Relaxed surfaces of Sr2Au3Sb (Fmmm)

Miller indices refer to the conventional cell with roughly a = 8.2 Å, b = 9.7 Å, c = 16.6 Å. A slab's termination, or an adsorbate's site, needn't be the most stable one. Unless it was free, the lattice is the bulk crystal's, which may come from another functional.

A (111) slab (12 Au, 4 Sb and 8 Sr atoms), relaxed in r2SCAN:
24
Lattice="6.2907 0 0 -2.6802 8.8155 0 0 0 25.132" pbc="T T F"
Sb 2.611 1.431 7.382
Sr -0.583 2.688 8.202
Au 4.454 5.845 8.189
Sr 1.362 7.224 8.358
Au 2.577 3.863 8.567
Au -1.687 8.545 8.692
Au 0.835 4.803 10.484
Au 5.411 0.342 10.618
Sr 2.255 1.662 11.021
Sr 3.878 6.076 11.17
Sb -0.895 2.954 11.601
Au 0.846 7.361 11.576
Sb -0.966 8.091 13.531
Au 3.584 3.684 13.556
Sr 0.552 4.968 13.962
Sr 4.855 0.567 14.111
Au 1.699 1.887 14.514
Au 3.595 6.242 14.648
Au -0.173 2.5 16.44
Au 1.853 7.182 16.565
Sr 3.068 3.821 16.774
Au -0.024 5.2 16.943
Sr -1.277 8.356 16.93
Sb 4.499 0.799 17.749

A (111) slab with H added as an adsorbate (12 Au, 1 H, 4 Sb and 8 Sr atoms), relaxed in r2SCAN with the first 12 atoms held:
25
Lattice="6.2907 0 0 -2.6802 8.8155 0 0 0 25.132" pbc="T T F"
Sb 2.611 1.431 6.132
Au 4.454 5.845 6.939
Sr -0.583 2.688 6.952
Sr 1.362 7.224 7.108
Au 2.577 3.863 7.317
Au -1.687 8.545 7.442
Au 0.835 4.803 9.234
Au 5.411 0.342 9.368
Sr 2.255 1.662 9.771
Sr 3.878 6.076 9.92
Au 0.846 7.361 10.326
Sb -0.895 2.954 10.351
Au 3.612 3.672 12.291
Sb -0.94 8.084 12.29
Sr 4.887 0.568 12.837
Sr 0.546 4.947 12.767
Au 1.783 1.86 13.253
Au 3.571 6.245 13.266
Au -0.056 2.532 15.196
Au 1.831 7.103 15.246
Sr 3.13 3.902 15.572
Sr -1.245 8.265 15.738
Au -0.125 5.217 15.822
Sb 4.584 0.77 16.376
H -1.594 5.801 16.507

A (111) slab with H added as an adsorbate (12 Au, 1 H, 4 Sb and 8 Sr atoms), relaxed in r2SCAN with the first 12 atoms held:
25
Lattice="6.2907 0 0 -2.6802 8.8155 0 0 0 25.132" pbc="T T F"
Sb 2.611 1.431 6.132
Au 4.454 5.845 6.939
Sr -0.583 2.688 6.952
Sr 1.362 7.224 7.108
Au 2.577 3.863 7.317
Au -1.687 8.545 7.442
Au 0.835 4.803 9.234
Au 5.411 0.342 9.368
Sr 2.255 1.662 9.771
Sr 3.878 6.076 9.92
Au 0.846 7.361 10.326
Sb -0.895 2.954 10.351
Au 3.562 3.676 12.293
Sb -0.978 8.098 12.297
Sr 0.51 4.968 12.711
Sr 4.851 0.57 12.793
Au 1.681 1.894 13.266
Au 3.541 6.253 13.333
H 3.293 1.21 15.036
Au -0.177 2.509 15.199
Au 1.763 7.099 15.27
Sr 2.973 3.921 15.478
Sr -1.423 8.281 15.599
Au -0.263 5.237 15.68
Sb 4.285 0.827 16.477

A (111) slab with CO added as an adsorbate (12 Au, 1 C, 1 O, 4 Sb and 8 Sr atoms), relaxed in r2SCAN with the first 12 atoms held:
26
Lattice="6.2907 0 0 -2.6802 8.8155 0 0 0 25.132" pbc="T T F"
Sb 2.611 1.431 6.132
Au 4.454 5.845 6.939
Sr -0.583 2.688 6.952
Sr 1.362 7.224 7.108
Au 2.577 3.863 7.317
Au -1.687 8.545 7.442
Au 0.835 4.803 9.234
Au 5.411 0.342 9.368
Sr 2.255 1.662 9.771
Sr 3.878 6.076 9.92
Au 0.846 7.361 10.326
Sb -0.895 2.954 10.351
Au 3.605 3.694 12.314
Sb -0.955 8.088 12.281
Sr 0.57 4.986 12.706
Sr 4.867 0.567 12.846
Au 1.709 1.894 13.224
Au 3.632 6.232 13.404
Au -0.17 2.602 15.107
Au 1.872 7.207 15.285
Sr 3.002 3.824 15.58
Au -0.102 5.306 15.721
Sr -1.261 8.427 15.716
Sb 4.539 0.861 16.416
C -1.777 6.09 17.113
O 3.953 5.283 17.737

A (111) slab with CO added as an adsorbate (12 Au, 1 C, 1 O, 4 Sb and 8 Sr atoms), relaxed in r2SCAN with the first 12 atoms held:
26
Lattice="6.2907 0 0 -2.6802 8.8155 0 0 0 25.132" pbc="T T F"
Sb 2.611 1.431 6.132
Au 4.454 5.845 6.939
Sr -0.583 2.688 6.952
Sr 1.362 7.224 7.108
Au 2.577 3.863 7.317
Au -1.687 8.545 7.442
Au 0.835 4.803 9.234
Au 5.411 0.342 9.368
Sr 2.255 1.662 9.771
Sr 3.878 6.076 9.92
Au 0.846 7.361 10.326
Sb -0.895 2.954 10.351
Au 3.565 3.688 12.279
Sb -0.96 8.09 12.276
Sr 0.536 4.967 12.727
Sr 4.862 0.571 12.853
Au 1.709 1.884 13.261
Au 3.58 6.244 13.366
Au -0.157 2.488 15.192
Au 1.865 7.196 15.295
Sr 3.098 3.827 15.527
Au 0.027 5.183 15.736
Sr -1.272 8.345 15.674
Sb 4.508 0.795 16.49
C 1.587 4.366 17.871
O 1.04 4.531 18.848
